Relaxed structures from a DFT study of the etch step (*O)2SiF(OH) + H2O(g) → (*O)SiF(OH)2 + *OH (H2O breaking the Si-O back bond) on amorphous SiO2 with 4.1 OH per nm²

They can include metastable forms and reference structures, such as a clean host or a free molecule. Learned potentials proposed many of the starting structures, and made any amorphous part.

A slab (FH13O60Si29), relaxed in r2SCAN+rVV10 with the first 34 atoms held:
103
Lattice="12.0481 0 0 -0.1842 12.0409 0 0 0 25" pbc="T T F"
H 6.495 8.504 6
H 1.397 2.37 6.221
H 5.891 4.253 6.189
H 11.44 11.547 6.235
O 0.269 11.591 6.618
O 0.771 2.226 6.933
O 8.161 3.645 7.092
H 10.633 4.226 7.212
Si 6.606 3.958 7.436
Si 6.571 8.685 7.449
Si 0.771 0.764 7.654
O 7.192 10.182 7.744
H 2.94 4.14 7.884
Si 9.444 3.98 8.027
O 5.941 2.668 8.148
O 7.549 7.546 8.092
O 5.076 8.57 8.086
O 2.237 0.405 8.21
O 6.488 5.182 8.481
O 9.145 0.083 8.704
O 11.695 0.874 8.784
O 9.067 5.368 8.81
O 3.884 10.753 8.875
O 9.703 2.679 8.951
Si 7.654 6.183 8.968
Si 7.948 10.878 9.001
Si 3.326 0.06 9.347
Si 10.2 1.178 9.301
Si 4.285 9.267 9.312
O 8.806 9.659 9.647
O 2.968 8.441 9.835
O 6.863 11.426 10.101
O 5.329 9.28 10.562
O 2.308 11.819 10.685
Si 3.018 4.304 9.332
O 3 5.896 9.483
O 4.469 1.167 9.662
Si 5.361 2.518 9.665
O 4.391 3.756 9.985
O 1.821 3.589 10.16
O 7.265 6.518 10.48
Si 2.833 7.031 10.591
O 6.527 2.619 10.805
O 10.35 1.086 10.9
Si 9.162 9.444 11.228
O 1.384 6.8 11.294
O 11.728 3.283 11.509
O 10.646 9.969 11.527
O 4.111 7.049 11.603
O 9.056 3.188 11.731
Si 1.291 3.319 11.667
Si 7.101 11.518 11.7
O 8.96 7.944 11.766
Si 10.459 2.371 11.888
Si 4.974 8.401 11.927
Si 7.627 2.46 11.982
Si 7.624 7.023 11.963
Si 1.99 0.282 12.134
O 7.977 0.88 12.052
O 8.137 10.353 12.112
O 1.928 1.917 12.222
O 0.31 11.782 12.339
O 6.399 7.952 12.546
O 1.65 4.583 12.651
O 5.852 11.406 12.728
Si 1.135 6.133 12.762
Si 11.413 10.575 12.811
O 7.872 5.738 12.87
O 4.02 9.288 12.882
O 2.733 11.621 13.267
O 10.73 1.853 13.384
O 11.668 6.168 13.378
O 0.236 9.342 13.381
O 7.17 2.802 13.506
O 1.935 7.178 13.73
H 7.622 5.715 13.813
O 10.354 11.241 13.87
Si 3.373 10.298 13.969
H 7.852 10.244 14.125
Si 1.163 8.466 14.39
Si 5.947 11.349 14.375
Si 10.36 0.713 14.465
Si 7.455 1.903 14.832
O 7.167 10.353 14.802
O 8.829 1.045 14.887
Si 11.238 6.543 14.917
O 2.302 9.495 14.893
O 4.559 10.784 14.947
O 6.291 0.794 14.989
O 9.697 7.021 15.017
O 0.133 7.786 15.445
O 7.428 5.746 15.524
O 11.36 0.803 15.731
H 7.45 4.808 15.788
O 11.488 5.204 15.803
H 7.529 8.911 15.893
H 11.615 1.677 16.034
O 7.41 3.001 16.042
Si 8.495 6.829 16.096
O 7.802 8.203 16.499
H 11.229 5.261 16.727
H 7.474 2.673 16.942
F 9.147 6.219 17.416

A slab (FH13O60Si29), relaxed in r2SCAN+rVV10 with the first 34 atoms held:
103
Lattice="12.0481 0 0 -0.1842 12.0409 0 0 0 25" pbc="T T F"
H 6.495 8.504 6
H 1.397 2.37 6.221
H 5.891 4.253 6.189
H 11.44 11.547 6.236
O 0.269 11.59 6.618
O 0.771 2.226 6.933
O 8.161 3.645 7.092
H 10.634 4.226 7.212
Si 6.606 3.958 7.436
Si 6.571 8.685 7.449
Si 0.771 0.764 7.654
O 7.192 10.182 7.744
H 2.94 4.14 7.884
Si 9.444 3.98 8.027
O 5.941 2.668 8.148
O 7.549 7.546 8.092
O 5.076 8.57 8.086
O 2.237 0.405 8.21
O 6.488 5.182 8.481
O 9.145 0.083 8.704
O 11.695 0.874 8.784
O 9.067 5.368 8.81
O 3.884 10.753 8.875
O 9.703 2.679 8.951
Si 7.654 6.183 8.968
Si 7.948 10.878 9
Si 3.326 0.06 9.346
Si 10.2 1.178 9.301
Si 4.285 9.267 9.312
O 8.806 9.659 9.647
O 2.968 8.441 9.835
O 6.863 11.426 10.101
O 5.329 9.28 10.562
O 2.308 11.819 10.685
Si 3.006 4.303 9.334
O 2.986 5.897 9.482
O 4.47 1.168 9.662
Si 5.359 2.522 9.668
O 4.382 3.756 9.983
O 1.806 3.595 10.164
O 7.267 6.507 10.482
Si 2.828 7.031 10.593
O 6.522 2.64 10.815
O 10.339 1.105 10.902
Si 9.18 9.467 11.224
O 1.384 6.805 11.305
O 11.718 3.289 11.535
O 10.668 9.981 11.514
O 4.115 7.041 11.594
Si 1.288 3.323 11.677
O 8.982 7.952 11.741
Si 7.105 11.508 11.706
O 9.043 3.221 11.768
Si 10.452 2.372 11.909
Si 7.641 7.063 11.94
Si 4.973 8.393 11.924
O 7.979 0.882 12.021
Si 7.609 2.447 12.003
Si 2.002 0.287 12.138
O 8.156 10.36 12.1
O 1.935 1.923 12.219
O 0.32 11.795 12.344
O 6.398 7.919 12.543
H 8.581 5.158 12.614
O 1.645 4.588 12.657
O 5.865 11.396 12.737
Si 1.133 6.139 12.775
Si 11.436 10.573 12.807
O 7.914 5.794 12.911
O 4.018 9.277 12.874
O 2.752 11.621 13.261
O 10.703 1.847 13.402
O 11.662 6.183 13.384
O 0.266 9.336 13.353
O 7.191 2.811 13.525
O 1.941 7.174 13.742
O 10.385 11.226 13.878
Si 3.387 10.295 13.966
Si 1.177 8.474 14.39
Si 5.944 11.388 14.392
Si 10.327 0.693 14.471
H 7.521 5.317 14.617
H 8.056 10.738 14.655
O 8.759 0.917 14.792
Si 7.449 1.903 14.886
Si 11.212 6.602 14.916
O 9.689 7.145 14.944
O 2.312 9.502 14.89
O 7.171 10.435 14.889
O 4.578 10.754 14.941
O 6.226 0.847 14.954
O 0.136 7.818 15.444
H 7.333 8.829 15.539
O 7.77 5.359 15.557
O 11.27 0.788 15.774
O 11.388 5.264 15.815
Si 8.424 6.806 15.919
O 7.294 7.919 15.882
H 7.604 3.79 16.091
O 7.535 2.815 16.183
H 11.272 1.599 16.287
H 11.156 5.329 16.745
F 9.025 6.593 17.372
